Relaxed structures from a DFT study of Ru(PF3)4 adsorbed on Al-terminated RuAl(100)

They can include metastable forms and reference structures, such as a clean host or a free molecule. Learned potentials proposed many of the starting structures, and made any amorphous part.

A slab (Al72F12P4Ru55), relaxed in rev-vdW-DF2 with the first 72 atoms held:
143
Lattice="12.6974 0 0 0 12.6974 0 0 0 27.5" pbc="T T F"
Al 0 0 6
Al 4.233 0 6
Al 8.465 0 6
Al 2.116 2.116 6
Al 6.349 2.116 6
Al 10.581 2.116 6
Al 0 4.233 6
Al 4.233 4.233 6
Al 8.465 4.233 6
Al 2.116 6.349 6
Al 6.349 6.349 6
Al 10.581 6.349 6
Al 0 8.465 6
Al 4.233 8.465 6
Al 8.465 8.465 6
Al 2.116 10.581 6
Al 6.349 10.581 6
Al 10.581 10.581 6
Ru 2.116 0 7.496
Ru 6.349 0 7.496
Ru 10.581 0 7.496
Ru 0 2.116 7.496
Ru 4.233 2.116 7.496
Ru 8.465 2.116 7.496
Ru 2.116 4.233 7.496
Ru 6.349 4.233 7.496
Ru 10.581 4.233 7.496
Ru 0 6.349 7.496
Ru 4.233 6.349 7.496
Ru 8.465 6.349 7.496
Ru 2.116 8.465 7.496
Ru 6.349 8.465 7.496
Ru 10.581 8.465 7.496
Ru 0 10.581 7.496
Ru 4.233 10.581 7.496
Ru 8.465 10.581 7.496
Al 0 0 8.993
Al 4.233 0 8.993
Al 8.465 0 8.993
Al 2.116 2.116 8.993
Al 6.349 2.116 8.993
Al 10.581 2.116 8.993
Al 0 4.233 8.993
Al 4.233 4.233 8.993
Al 8.465 4.233 8.993
Al 2.116 6.349 8.993
Al 6.349 6.349 8.993
Al 10.581 6.349 8.993
Al 0 8.465 8.993
Al 4.233 8.465 8.993
Al 8.465 8.465 8.993
Al 2.116 10.581 8.993
Al 6.349 10.581 8.993
Al 10.581 10.581 8.993
Ru 2.116 0 10.489
Ru 6.349 0 10.489
Ru 10.581 0 10.489
Ru 0 2.116 10.489
Ru 4.233 2.116 10.489
Ru 8.465 2.116 10.489
Ru 2.116 4.233 10.489
Ru 6.349 4.233 10.489
Ru 10.581 4.233 10.489
Ru 0 6.349 10.489
Ru 4.233 6.349 10.489
Ru 8.465 6.349 10.489
Ru 2.116 8.465 10.489
Ru 6.349 8.465 10.489
Ru 10.581 8.465 10.489
Ru 0 10.581 10.489
Ru 4.233 10.581 10.489
Ru 8.465 10.581 10.489
Al 4.236 0.003 11.954
Al 8.467 0.002 11.953
Al 12.692 0.011 11.96
Al 2.105 2.128 11.979
Al 6.349 2.113 11.954
Al 10.592 2.124 11.978
Al 0.003 4.227 11.991
Al 4.216 4.239 11.975
Al 8.474 4.231 11.962
Al 2.11 6.337 11.982
Al 10.587 6.343 11.97
Al 6.347 6.352 11.954
Al 0.002 8.452 11.961
Al 4.233 8.463 11.957
Al 8.467 8.465 11.951
Al 2.118 10.581 11.956
Al 6.347 10.581 11.952
Al 10.583 10.582 11.955
Ru 2.118 0.019 13.497
Ru 6.347 -0.001 13.522
Ru 10.583 0.007 13.528
Ru 4.214 2.144 13.509
Ru 8.472 2.113 13.526
Ru 6.329 4.233 13.498
Ru 0.001 6.307 13.53
Ru 4.218 6.329 13.522
Ru 8.474 6.352 13.519
Ru 2.122 8.456 13.516
Ru 6.349 8.467 13.52
Ru 10.583 8.458 13.527
Ru 0.001 10.581 13.524
Ru 4.235 10.584 13.534
Ru 8.465 10.582 13.522
Ru 0.015 2.143 13.555
Ru 2.112 4.216 13.55
Ru 10.597 4.237 13.552
Al 0.013 0.024 14.767
Al 4.22 0.035 14.761
Al 8.466 0.003 14.769
Al 6.332 2.129 14.757
Al 8.457 4.233 14.755
Al 6.343 6.337 14.759
Al 0.014 8.427 14.758
Al 4.23 8.44 14.77
Al 8.465 8.461 14.766
Al 2.115 10.597 14.761
Al 6.349 10.582 14.776
Al 10.586 10.583 14.771
Al 10.589 2.127 14.86
Al 2.111 6.349 14.905
Al 10.596 6.349 14.868
Al 2.126 2.12 14.992
Al 4.223 4.24 14.986
Al 12.688 4.216 15.077
F 2.339 1.849 16.66
F 4.417 4.297 16.677
F 10.537 1.951 16.789
F 10.424 6.561 16.765
P 1.677 5.562 17.108
F 12.584 0.854 17.433
F 9.376 4.638 17.78
P 11.944 2.271 17.86
Ru 0.012 4.309 17.877
P 10.829 5.287 17.999
F 2.686 6.236 18.205
F 11.135 1.667 19.082
F 10.38 6.293 19.137
P 0.755 4.425 19.992
F 2.188 3.898 20.375
F 0.839 5.834 20.697
F 12.638 3.675 21.121

A slab (Al72F12P4Ru55), relaxed in rev-vdW-DF2 with the first 72 atoms held:
143
Lattice="12.6974 0 0 0 12.6974 0 0 0 27.5" pbc="T T F"
Al 0 0 6
Al 4.233 0 6
Al 8.465 0 6
Al 2.116 2.116 6
Al 6.349 2.116 6
Al 10.581 2.116 6
Al 0 4.233 6
Al 4.233 4.233 6
Al 8.465 4.233 6
Al 2.116 6.349 6
Al 6.349 6.349 6
Al 10.581 6.349 6
Al 0 8.465 6
Al 4.233 8.465 6
Al 8.465 8.465 6
Al 2.116 10.581 6
Al 6.349 10.581 6
Al 10.581 10.581 6
Ru 2.116 0 7.496
Ru 6.349 0 7.496
Ru 10.581 0 7.496
Ru 0 2.116 7.496
Ru 4.233 2.116 7.496
Ru 8.465 2.116 7.496
Ru 2.116 4.233 7.496
Ru 6.349 4.233 7.496
Ru 10.581 4.233 7.496
Ru 0 6.349 7.496
Ru 4.233 6.349 7.496
Ru 8.465 6.349 7.496
Ru 2.116 8.465 7.496
Ru 6.349 8.465 7.496
Ru 10.581 8.465 7.496
Ru 0 10.581 7.496
Ru 4.233 10.581 7.496
Ru 8.465 10.581 7.496
Al 0 0 8.993
Al 4.233 0 8.993
Al 8.465 0 8.993
Al 2.116 2.116 8.993
Al 6.349 2.116 8.993
Al 10.581 2.116 8.993
Al 0 4.233 8.993
Al 4.233 4.233 8.993
Al 8.465 4.233 8.993
Al 2.116 6.349 8.993
Al 6.349 6.349 8.993
Al 10.581 6.349 8.993
Al 0 8.465 8.993
Al 4.233 8.465 8.993
Al 8.465 8.465 8.993
Al 2.116 10.581 8.993
Al 6.349 10.581 8.993
Al 10.581 10.581 8.993
Ru 2.116 0 10.489
Ru 6.349 0 10.489
Ru 10.581 0 10.489
Ru 0 2.116 10.489
Ru 4.233 2.116 10.489
Ru 8.465 2.116 10.489
Ru 2.116 4.233 10.489
Ru 6.349 4.233 10.489
Ru 10.581 4.233 10.489
Ru 0 6.349 10.489
Ru 4.233 6.349 10.489
Ru 8.465 6.349 10.489
Ru 2.116 8.465 10.489
Ru 6.349 8.465 10.489
Ru 10.581 8.465 10.489
Ru 0 10.581 10.489
Ru 4.233 10.581 10.489
Ru 8.465 10.581 10.489
Al 0.013 0.005 11.976
Al 2.114 2.111 11.984
Al 6.332 2.111 11.971
Al 10.588 2.118 11.982
Al 0.002 4.22 11.976
Al 4.225 4.233 11.959
Al 8.469 4.238 11.953
Al 2.117 6.346 11.96
Al 6.348 6.344 11.956
Al 10.58 6.35 11.952
Al 0.008 8.468 11.96
Al 4.232 8.469 11.956
Al 8.459 8.473 11.955
Al 2.112 10.589 11.976
Al 6.349 10.592 11.97
Al 10.583 10.568 11.962
Al 4.235 12.694 11.974
Al 8.46 12.693 11.965
Ru 10.596 12.674 13.445
Ru 2.075 0.012 13.542
Ru 0.01 2.108 13.545
Ru 4.229 2.119 13.511
Ru 8.439 2.103 13.471
Ru 2.088 4.206 13.536
Ru 6.35 4.208 13.527
Ru 10.601 4.226 13.509
Ru 0 6.327 13.507
Ru 4.231 6.348 13.517
Ru 8.462 6.35 13.516
Ru 2.119 8.478 13.537
Ru 6.347 8.466 13.533
Ru 10.58 8.475 13.5
Ru 4.227 10.583 13.533
Ru 8.483 10.608 13.531
Ru 12.686 10.598 13.537
Ru 6.395 0.03 13.566
Al 4.227 0.016 14.752
Al 4.212 4.219 14.766
Al 8.491 4.205 14.751
Al 2.105 6.334 14.764
Al 6.349 6.324 14.767
Al 10.587 6.351 14.76
Al 4.229 8.465 14.779
Al 8.475 8.482 14.759
Al 12.689 8.456 14.754
Al 6.364 10.605 14.776
Al 10.575 2.122 14.869
Al 2.105 10.617 14.857
Al 10.581 10.583 14.933
Al 8.561 0.033 14.96
Al 12.621 0.009 15.026
Al 2.118 2.095 14.983
Al 6.337 2.118 15.002
Al 12.684 4.213 14.995
F 2.182 2.041 16.696
F 6.325 2.172 16.696
F 12.598 4.356 16.686
F 10.513 10.339 16.659
P 9.99 0.86 16.797
F 2.149 10.649 16.835
F 0.424 9.189 17.631
Ru 11.837 12.184 17.614
P 0.731 10.74 17.881
F 9.277 1.647 18.056
P 0.231 1.226 18.216
F 1.564 0.811 19.04
F 1.639 10.55 19.15
F 9.139 11.117 19.298
P 10.607 11.672 19.447
F 10.332 0.114 20.492
F 11.149 10.581 20.453

A slab (Al72F12P4Ru55), relaxed in rev-vdW-DF2 with the first 72 atoms held:
143
Lattice="12.6974 0 0 0 12.6974 0 0 0 27.5" pbc="T T F"
Al 0 0 6
Al 4.233 0 6
Al 8.465 0 6
Al 2.116 2.116 6
Al 6.349 2.116 6
Al 10.581 2.116 6
Al 0 4.233 6
Al 4.233 4.233 6
Al 8.465 4.233 6
Al 2.116 6.349 6
Al 6.349 6.349 6
Al 10.581 6.349 6
Al 0 8.465 6
Al 4.233 8.465 6
Al 8.465 8.465 6
Al 2.116 10.581 6
Al 6.349 10.581 6
Al 10.581 10.581 6
Ru 2.116 0 7.496
Ru 6.349 0 7.496
Ru 10.581 0 7.496
Ru 0 2.116 7.496
Ru 4.233 2.116 7.496
Ru 8.465 2.116 7.496
Ru 2.116 4.233 7.496
Ru 6.349 4.233 7.496
Ru 10.581 4.233 7.496
Ru 0 6.349 7.496
Ru 4.233 6.349 7.496
Ru 8.465 6.349 7.496
Ru 2.116 8.465 7.496
Ru 6.349 8.465 7.496
Ru 10.581 8.465 7.496
Ru 0 10.581 7.496
Ru 4.233 10.581 7.496
Ru 8.465 10.581 7.496
Al 0 0 8.993
Al 4.233 0 8.993
Al 8.465 0 8.993
Al 2.116 2.116 8.993
Al 6.349 2.116 8.993
Al 10.581 2.116 8.993
Al 0 4.233 8.993
Al 4.233 4.233 8.993
Al 8.465 4.233 8.993
Al 2.116 6.349 8.993
Al 6.349 6.349 8.993
Al 10.581 6.349 8.993
Al 0 8.465 8.993
Al 4.233 8.465 8.993
Al 8.465 8.465 8.993
Al 2.116 10.581 8.993
Al 6.349 10.581 8.993
Al 10.581 10.581 8.993
Ru 2.116 0 10.489
Ru 6.349 0 10.489
Ru 10.581 0 10.489
Ru 0 2.116 10.489
Ru 4.233 2.116 10.489
Ru 8.465 2.116 10.489
Ru 2.116 4.233 10.489
Ru 6.349 4.233 10.489
Ru 10.581 4.233 10.489
Ru 0 6.349 10.489
Ru 4.233 6.349 10.489
Ru 8.465 6.349 10.489
Ru 2.116 8.465 10.489
Ru 6.349 8.465 10.489
Ru 10.581 8.465 10.489
Ru 0 10.581 10.489
Ru 4.233 10.581 10.489
Ru 8.465 10.581 10.489
Al 0 -0.001 11.962
Al 2.112 2.114 11.959
Al 6.351 2.114 11.956
Al 10.585 2.122 11.962
Al 4.23 4.233 11.951
Al 8.468 4.23 11.956
Al 12.695 4.229 11.962
Al 10.583 6.349 11.96
Al 2.115 6.356 11.96
Al 6.348 6.351 11.951
Al 0.003 8.459 11.964
Al 4.225 8.466 11.96
Al 8.467 8.47 11.959
Al 2.122 10.579 11.964
Al 6.352 10.584 11.962
Al 10.582 10.581 11.962
Al 4.233 12.696 11.96
Al 8.459 12.694 11.962
Ru 6.366 0.002 13.54
Ru 10.569 0.013 13.497
Ru 4.231 2.12 13.528
Ru 8.477 2.104 13.529
Ru 12.687 2.102 13.548
Ru 2.117 4.232 13.528
Ru 6.346 4.236 13.519
Ru 10.579 4.216 13.54
Ru 4.233 6.348 13.526
Ru 0 6.358 13.534
Ru 8.461 6.35 13.528
Ru 6.35 8.464 13.528
Ru 10.59 8.478 13.536
Ru 0.016 10.566 13.509
Ru 4.224 10.581 13.534
Ru 8.479 10.592 13.547
Ru 2.103 12.689 13.536
Ru 2.102 8.48 13.566
Al 4.237 0.002 14.758
Al 2.104 2.104 14.774
Al 6.363 2.119 14.766
Al 4.232 4.233 14.777
Al 8.462 4.218 14.766
Al 12.695 4.232 14.771
Al 6.348 6.349 14.777
Al 10.579 6.344 14.758
Al 2.114 6.355 14.775
Al 4.226 8.467 14.775
Al 8.478 8.477 14.773
Al 6.349 10.583 14.771
Al 10.622 10.623 14.807
Al 12.655 12.656 14.808
Al 8.482 0 14.874
Al 10.582 2.099 14.874
Al 12.683 8.471 14.867
Al 2.111 10.595 14.866
F 8.674 0.11 16.777
F 10.47 1.908 16.778
F 12.531 8.393 16.852
F 2.19 10.748 16.852
F 2.084 0.337 17.744
P 10.283 0.3 17.703
F 10.246 8.502 17.747
P 11.57 9.36 17.989
P 1.226 11.711 17.988
Ru 11.76 11.522 18.137
F 9.466 1.115 18.793
F 12.117 8.449 19.169
F 2.136 11.167 19.168
P 11.569 11.716 20.325
F 11.86 0.405 21.029
F 10.184 11.423 21.031
F 12.471 10.816 21.258

A slab (Al72F12P4Ru55), relaxed in rev-vdW-DF2 with the first 72 atoms held:
143
Lattice="12.6974 0 0 0 12.6974 0 0 0 27.5" pbc="T T F"
Al 0 0 6
Al 4.233 0 6
Al 8.465 0 6
Al 2.116 2.116 6
Al 6.349 2.116 6
Al 10.581 2.116 6
Al 0 4.233 6
Al 4.233 4.233 6
Al 8.465 4.233 6
Al 2.116 6.349 6
Al 6.349 6.349 6
Al 10.581 6.349 6
Al 0 8.465 6
Al 4.233 8.465 6
Al 8.465 8.465 6
Al 2.116 10.581 6
Al 6.349 10.581 6
Al 10.581 10.581 6
Ru 2.116 0 7.496
Ru 6.349 0 7.496
Ru 10.581 0 7.496
Ru 0 2.116 7.496
Ru 4.233 2.116 7.496
Ru 8.465 2.116 7.496
Ru 2.116 4.233 7.496
Ru 6.349 4.233 7.496
Ru 10.581 4.233 7.496
Ru 0 6.349 7.496
Ru 4.233 6.349 7.496
Ru 8.465 6.349 7.496
Ru 2.116 8.465 7.496
Ru 6.349 8.465 7.496
Ru 10.581 8.465 7.496
Ru 0 10.581 7.496
Ru 4.233 10.581 7.496
Ru 8.465 10.581 7.496
Al 0 0 8.993
Al 4.233 0 8.993
Al 8.465 0 8.993
Al 2.116 2.116 8.993
Al 6.349 2.116 8.993
Al 10.581 2.116 8.993
Al 0 4.233 8.993
Al 4.233 4.233 8.993
Al 8.465 4.233 8.993
Al 2.116 6.349 8.993
Al 6.349 6.349 8.993
Al 10.581 6.349 8.993
Al 0 8.465 8.993
Al 4.233 8.465 8.993
Al 8.465 8.465 8.993
Al 2.116 10.581 8.993
Al 6.349 10.581 8.993
Al 10.581 10.581 8.993
Ru 2.116 0 10.489
Ru 6.349 0 10.489
Ru 10.581 0 10.489
Ru 0 2.116 10.489
Ru 4.233 2.116 10.489
Ru 8.465 2.116 10.489
Ru 2.116 4.233 10.489
Ru 6.349 4.233 10.489
Ru 10.581 4.233 10.489
Ru 0 6.349 10.489
Ru 4.233 6.349 10.489
Ru 8.465 6.349 10.489
Ru 2.116 8.465 10.489
Ru 6.349 8.465 10.489
Ru 10.581 8.465 10.489
Ru 0 10.581 10.489
Ru 4.233 10.581 10.489
Ru 8.465 10.581 10.489
Al 0 0.004 11.971
Al 8.471 0.004 11.962
Al 2.111 2.114 11.965
Al 6.355 2.116 11.964
Al 10.585 2.112 11.968
Al 4.233 4.238 11.951
Al 8.461 4.229 11.958
Al 12.691 4.228 11.96
Al 6.346 6.345 11.959
Al 10.583 6.35 11.953
Al 2.116 6.35 11.965
Al 0.006 8.472 11.962
Al 4.228 8.46 11.957
Al 8.462 8.465 11.952
Al 2.11 10.581 11.964
Al 6.352 10.583 11.954
Al 10.585 10.587 11.957
Al 4.23 12.692 11.95
Ru 2.105 0.027 13.54
Ru 6.35 0.01 13.538
Ru 10.601 0 13.546
Ru 4.234 2.112 13.486
Ru 2.098 4.224 13.503
Ru 6.346 4.216 13.541
Ru 10.582 4.236 13.518
Ru 0.01 6.346 13.533
Ru 4.221 6.348 13.532
Ru 8.461 6.351 13.53
Ru 6.349 8.464 13.536
Ru 10.58 8.469 13.517
Ru 4.236 10.575 13.509
Ru 8.466 10.581 13.527
Ru 0.03 2.116 13.558
Ru 8.445 2.116 13.552
Ru 2.116 8.445 13.558
Ru 0.002 10.598 13.553
Al 4.217 0.004 14.743
Al 4.206 4.214 14.739
Al 8.475 0 14.775
Al 10.59 2.124 14.76
Al 8.47 4.233 14.776
Al 12.687 4.224 14.816
Al 6.334 6.333 14.773
Al 10.591 6.351 14.761
Al 4.232 8.462 14.781
Al 8.468 8.466 14.776
Al 12.693 8.464 14.775
Al 2.127 10.59 14.757
Al 6.344 10.593 14.773
Al 10.584 10.582 14.782
Al 0.019 0.026 14.888
Al 6.31 2.111 14.888
Al 2.173 2.155 14.93
Al 2.116 6.304 14.864
F 6.146 2.041 16.79
F 0.078 4.439 16.838
F 2.049 5.914 16.838
F 0.213 0.14 16.859
F 2.35 11.917 17.565
P 1.593 4.385 17.678
P 1.616 0.616 17.861
Ru 2.634 2.541 18.007
P 4.831 2.578 18.004
F 5.588 3.971 18.156
F 0.995 5.267 18.855
F 0.813 0.085 19.127
F 5.652 1.806 19.121
P 2.522 2.643 20.207
F 1.107 2.679 20.907
F 3.158 3.873 20.972
F 3.159 1.496 21.087
